Relaxed surfaces of K2Ba3Nb2Re2O13 (Amm2)

Miller indices refer to the conventional cell with roughly a = 5.7 Å, b = 5.7 Å, c = 37.7 Å. A slab's termination, or an adsorbate's site, needn't be the most stable one. Unless it was free, the lattice is the bulk crystal's, which may come from another functional.

A (001) slab (12 Ba, 8 K, 8 Nb, 52 O and 8 Re atoms), relaxed in r2SCAN with the first 32 atoms held:
88
Lattice="8.0372 0 0 0.0025 8.0391 0 0 0 31.9852" pbc="T T F"
Nb 2.01 2.009 13.918
Re 6.028 2.009 13.909
Re 2.011 6.029 13.909
Nb 6.029 6.029 13.918
O 1.995 0.008 13.973
O 0.006 1.996 13.97
O 4.013 2.023 13.97
O 2.024 4.011 13.973
O 6.015 4.028 13.973
O 4.026 6.016 13.97
O 8.033 6.042 13.97
O 6.044 8.031 13.973
Ba 0 0 16.017
Ba 4.018 0 15.969
O 2.01 2.009 16.011
O 6.028 2.009 15.979
Ba 0.001 4.019 15.969
Ba 4.02 4.019 16.017
O 2.011 6.029 15.979
O 6.029 6.029 16.011
O 6.014 0.006 18.011
O 4.023 1.996 18.015
O 8.033 2.022 18.015
O 1.997 4.026 18.011
O 6.042 4.013 18.011
O 0.006 6.016 18.015
O 4.016 6.042 18.015
O 2.025 8.032 18.011
Re 2.01 2.009 18.078
Nb 6.028 2.009 18.071
Nb 2.011 6.029 18.071
Re 6.03 6.029 18.078
K 8.035 0.003 7.895
O 2.009 2.012 7.926
K 4.018 4.023 7.895
O 6.029 6.032 7.926
Ba 4.017 0.003 7.956
O 6.028 2.012 7.991
Ba 8.037 4.022 7.956
O 2.011 6.031 7.991
Nb 2.009 2.011 9.814
Nb 6.029 6.031 9.814
O 2.02 0.009 9.913
O 0.009 2.023 9.914
O 4.009 2 9.914
Re 6.027 2.011 9.924
O 1.998 4.013 9.913
O 6.039 4.029 9.913
Re 2.01 6.031 9.924
O 4.029 6.042 9.914
O 8.029 6.019 9.914
O 6.018 8.033 9.913
K 4.018 0.001 11.919
Ba 8.036 0.001 11.883
O 6.028 2.01 11.95
Ba 4.019 4.02 11.883
K 8.038 4.02 11.919
O 2.01 6.03 11.95
O 2.01 2.01 11.976
O 6.029 6.029 11.976
O 2.009 2.01 20.04
O 6.028 2.009 20.014
O 2.011 6.029 20.014
O 6.029 6.029 20.04
K 0 0 20.108
Ba 4.018 0 20.076
Ba 0.001 4.019 20.076
K 4.019 4.019 20.108
O 5.988 0.008 22.081
Re 2.009 2.01 22.068
O 4.028 1.97 22.081
O 8.028 2.049 22.081
O 1.971 4.027 22.081
O 6.067 4.011 22.081
O 0.01 5.99 22.081
Re 6.029 6.029 22.068
O 4.01 6.068 22.081
O 2.05 8.031 22.081
Nb 6.028 2.01 22.179
Nb 2.011 6.029 22.179
K 8.036 0 24.045
O 2.009 2.009 24.002
K 4.019 4.019 24.045
O 6.029 6.029 24.002
Ba 4.018 0 24.078
O 6.027 2.009 24.068
Ba 0 4.019 24.078
O 2.01 6.029 24.068
